Relaxed surfaces of RbBePO4 (Pna21)

Miller indices refer to the conventional cell with roughly a = 8.7 Å, b = 8.7 Å, c = 5.1 Å. A slab's termination, or an adsorbate's site, needn't be the most stable one. Unless it was free, the lattice is the bulk crystal's, which may come from another functional.

A (100) slab (8 Be, 32 O, 8 P and 8 Rb atoms), relaxed in r2SCAN:
56
Lattice="5.0054 0 0 0 8.6202 0 0 0 33.1548" pbc="T T F"
O 4.992 1.092 8.078
Rb 2.542 2.504 8.052
P 5.001 0.719 9.531
Be 2.515 7.773 9.868
O 3.992 8.202 9.884
O 1.416 0.23 9.976
O 2.12 6.309 10.055
O 1.43 3.901 10.242
O 3.841 4.477 10.174
O 4.643 1.912 10.44
P 2.474 4.942 10.676
Be 4.967 3.478 10.78
O 2.462 5.118 12.194
Rb 2.45 1.819 12.299
Rb 4.989 6.797 12.264
O 4.942 3.551 12.392
Be 2.459 5.099 13.812
P 4.951 3.629 13.906
O 2.082 6.603 14.291
O 1.338 4.06 14.405
O 3.912 4.663 14.389
O 1.468 0.381 14.546
O 4.588 2.263 14.494
O 3.886 8.333 14.503
P 2.479 7.916 14.972
Be 4.987 0.793 15.059
Rb 2.525 2.561 16.549
O 2.454 7.728 16.484
Rb 0.022 6.059 16.606
O 4.957 0.892 16.671
Be 2.484 7.827 18.096
P 4.981 0.704 18.183
O 3.971 8.239 18.609
O 1.383 0.288 18.652
O 3.84 4.56 18.749
O 2.086 6.357 18.661
O 1.41 3.957 18.765
O 4.584 2.017 18.864
P 2.448 4.991 19.249
Be 4.961 3.522 19.343
O 2.439 5.069 20.763
Rb 2.486 1.824 20.891
Rb 4.953 6.802 20.855
O 4.964 3.502 20.961
Be 2.464 5.142 22.375
P 4.977 3.678 22.479
O 2.14 6.708 22.715
O 3.933 4.719 22.913
O 1.339 4.143 22.981
O 4.623 2.311 23.1
O 3.919 8.391 23.179
O 1.489 0.418 23.271
Be 0.013 0.847 23.287
P 2.498 7.901 23.624
Rb 0.04 6.116 25.103
O 2.49 7.528 25.076

A (100) slab (8 Be, 32 O, 8 P and 8 Rb atoms), relaxed in r2SCAN:
56
Lattice="5.0054 0 0 0 8.6202 0 0 0 33.2143" pbc="T T F"
O 1.395 4.305 8.144
O 3.838 4.723 8.182
O 2.292 6.694 8.566
Be 0.05 4.13 8.823
P 2.49 5.22 8.752
Rb 2.458 1.88 10.041
Rb 4.955 7.024 10.08
O 4.968 3.442 10.235
O 2.488 4.872 10.253
P 4.952 3.485 11.787
Be 2.459 4.959 11.793
O 4.547 2.076 12.227
O 1.459 0.242 12.348
O 1.332 3.854 12.332
O 3.933 4.493 12.338
O 2.055 6.436 12.32
O 3.878 8.175 12.402
Be 4.982 0.662 12.897
P 2.459 7.805 12.872
O 2.422 7.746 14.392
O 4.978 0.828 14.505
Rb 2.544 2.484 14.462
Rb 0.011 6.012 14.5
P 4.985 0.694 16.026
Be 2.48 7.821 15.99
O 1.374 0.281 16.529
O 3.963 8.257 16.491
O 4.599 2.045 16.636
O 2.096 6.355 16.578
O 1.46 3.947 16.723
O 3.877 4.592 16.685
Be 4.982 3.511 17.224
P 2.482 5.005 17.188
Rb 2.514 1.702 18.714
O 2.475 5.138 18.709
O 4.924 3.436 18.822
Rb 0.041 6.794 18.753
P 4.962 3.495 20.343
Be 2.479 4.972 20.317
O 1.375 3.865 20.812
O 1.43 0.183 20.877
O 4.558 2.126 20.894
O 3.962 4.553 20.866
O 3.835 8.164 20.883
O 2.045 6.386 20.987
Be 4.962 0.649 21.421
P 2.45 7.795 21.428
O 4.991 0.562 22.961
O 2.465 7.752 22.979
Rb 2.452 2.714 23.134
Rb 4.961 6.19 23.173
Be 2.552 8.44 24.391
P 4.992 0.91 24.462
O 4.795 2.384 24.649
O 1.335 0.413 25.032
O 3.897 8.615 25.07

A (010) slab (8 Be, 32 O, 8 P and 8 Rb atoms), relaxed in r2SCAN with the first 28 atoms held:
56
Lattice="5.0054 0 0 0 8.6 0 0 0 32.9719" pbc="T T F"
O 4.591 6.507 12.26
Rb 2.519 8.572 12.574
O 4.958 4.375 13.482
Be 4.983 2.767 13.564
P 4.976 5.893 13.608
O 1.453 2.238 13.995
O 1.371 6.381 14.023
O 3.873 2.219 14.639
O 3.956 6.362 14.666
P 2.473 2.707 15.054
Be 2.48 5.833 15.098
O 2.456 4.225 15.18
Rb 0.016 0.027 16.088
O 2.089 2.093 16.402
O 2.089 6.393 16.57
Rb 0.016 4.327 16.884
O 2.456 8.525 17.792
Be 2.48 1.533 17.874
P 2.473 7.007 17.918
O 3.956 2.062 18.305
O 3.873 6.519 18.333
O 1.371 2.081 18.949
O 1.453 6.538 18.976
P 4.976 1.593 19.364
Be 4.983 7.067 19.408
O 4.958 0.075 19.49
Rb 2.519 4.273 20.398
O 4.591 2.207 20.712
O 2.187 6.161 7.945
Rb 4.798 4.821 7.95
O 2.357 8.472 9.003
P 2.417 6.936 9.215
Be 2.474 1.271 9.524
O 3.83 2.019 9.69
O 3.802 6.559 9.789
O 1.286 2.071 10.131
O 1.385 6.565 10.315
P 4.928 1.597 10.696
Be 4.946 7.08 10.769
O 4.93 0.103 10.931
Rb 2.493 4.33 11.705
O 4.643 2.296 12.025
O 4.643 6.596 20.947
Rb 2.493 0.03 21.267
O 4.93 4.403 22.041
Be 4.946 2.78 22.203
P 4.928 5.897 22.276
O 1.385 2.265 22.657
O 1.286 6.371 22.841
O 3.802 2.259 23.183
O 3.83 6.319 23.282
Be 2.474 5.571 23.448
P 2.417 2.636 23.757
O 2.357 4.172 23.969
Rb 4.798 0.521 25.022
O 2.187 1.861 25.027

A (110) slab (8 Be, 32 O, 8 P and 8 Rb atoms), relaxed in r2SCAN with the first 18 atoms held:
56
Lattice="5.0054 0 0 0 12.1765 0 0 0 28.0384" pbc="T T F"
O 3.956 4.716 12.198
O 1.371 10.799 12.231
P 4.976 3.636 12.613
Be 2.48 9.651 12.602
O 1.371 4.274 12.666
O 3.956 10.329 12.671
Rb 2.519 1.196 12.759
Rb 0.016 7.323 12.797
O 4.591 3.116 14
O 2.089 9.004 14.038
Rb 2.519 4.796 15.241
Rb 0.016 10.923 15.28
O 1.453 1.79 15.367
Be 4.983 2.469 15.437
O 3.873 7.845 15.372
P 2.473 8.483 15.425
O 3.873 1.32 15.808
O 1.453 7.403 15.841
O 2.116 3.025 7.975
Rb 4.903 4.574 8.768
Rb 2.593 11.184 9.104
O 3.837 1.739 9.306
P 2.446 2.43 9.307
O 1.464 7.957 9.29
O 3.894 7.466 9.672
O 1.434 1.333 9.776
Be 0.075 8.426 9.757
P 2.494 7.474 10.343
Be 4.969 1.443 10.392
O 2.457 3.527 10.387
O 4.944 9.806 10.392
O 2.113 6.089 10.819
O 4.577 12.14 11.077
Be 2.484 4.61 11.497
O 2.491 8.451 11.514
P 4.972 10.78 11.607
O 4.951 2.457 11.655
P 2.469 1.339 16.432
O 2.449 9.662 16.383
O 4.994 3.668 16.525
Be 4.987 7.51 16.542
O 2.075 12.156 16.961
O 4.615 6.03 17.219
O 2.441 2.314 17.647
Be 2.466 10.676 17.646
P 4.997 4.646 17.696
O 4.96 8.592 17.651
Be 2.578 3.693 18.281
O 3.937 10.787 18.262
O 1.391 4.654 18.366
O 3.967 4.162 18.748
P 4.949 9.689 18.731
O 1.334 10.381 18.732
Rb 0.09 0.935 18.934
Rb 2.4 7.545 19.271
O 4.619 9.094 20.064

A (011) slab (12 Be, 48 O, 12 P and 12 Rb atoms), relaxed in r2SCAN with the first 36 atoms held:
84
Lattice="8.6 0 0 0 9.968 0 0 0 28.8284" pbc="T T F"
Rb 4.273 1.469 12.087
Rb 0.027 6.453 12.087
O 6.381 3.986 12.221
O 6.519 8.97 12.221
O 2.238 3.922 12.279
O 2.062 8.906 12.279
Rb 8.572 2.157 12.486
Rb 4.327 7.141 12.486
P 2.707 4.324 13.692
O 4.225 4.442 13.74
Be 5.833 4.359 13.721
P 1.593 9.308 13.692
Be 7.067 9.343 13.721
O 0.075 9.426 13.74
O 2.207 0.699 14.037
O 2.093 5.683 14.037
O 6.507 0.845 14.121
O 6.393 5.829 14.121
O 2.219 3.263 14.695
O 2.081 8.247 14.695
O 6.362 3.245 14.78
O 6.538 8.229 14.78
O 4.375 1.717 15.052
Be 2.767 1.776 15.115
P 5.893 1.818 15.131
O 8.525 6.701 15.052
Be 1.533 6.76 15.115
P 7.007 6.802 15.131
Rb 0.027 3.94 16.415
Rb 4.273 8.924 16.415
O 6.381 1.473 16.55
O 6.519 6.457 16.55
O 2.238 1.408 16.607
O 2.062 6.392 16.607
Rb 4.327 4.627 16.815
Rb 8.572 9.611 16.815
Rb 0.211 4.562 7.944
Rb 4.089 9.546 7.944
O 2.346 1.544 8.043
O 1.954 6.528 8.043
O 0.053 1.831 9.02
O 4.247 6.815 9.02
P 1.6 1.847 9.3
P 2.7 6.831 9.3
Be 7.318 1.914 9.698
Be 5.582 6.898 9.698
O 1.88 3.274 9.827
O 6.675 3.31 9.848
O 2.42 8.258 9.827
O 6.225 8.294 9.848
O 6.647 0.713 10.399
O 6.253 5.697 10.399
O 1.875 0.847 10.46
O 2.425 5.831 10.46
O 4.386 3.984 10.658
Be 2.743 4.264 10.738
O 8.514 8.968 10.658
Be 1.557 9.248 10.738
P 5.869 4.237 10.784
P 7.031 9.221 10.784
P 2.724 1.768 18.028
P 1.576 6.752 18.028
Be 5.847 1.83 18.071
O 4.221 1.959 18.053
Be 7.053 6.814 18.071
O 0.079 6.943 18.053
O 6.529 3.246 18.43
O 6.371 8.23 18.43
O 2.027 3.058 18.479
O 2.273 8.042 18.479
O 2.273 0.628 18.971
O 2.027 5.612 18.971
O 6.312 0.66 19.064
Be 1.325 4.246 19.138
O 6.588 5.644 19.064
Be 2.975 9.23 19.138
P 6.958 4.224 19.542
P 5.942 9.208 19.542
O 8.518 4.087 19.646
O 4.382 9.071 19.646
O 6.353 3.936 20.888
O 6.547 8.92 20.888
Rb 7.844 1.487 21.165
Rb 5.056 6.471 21.165
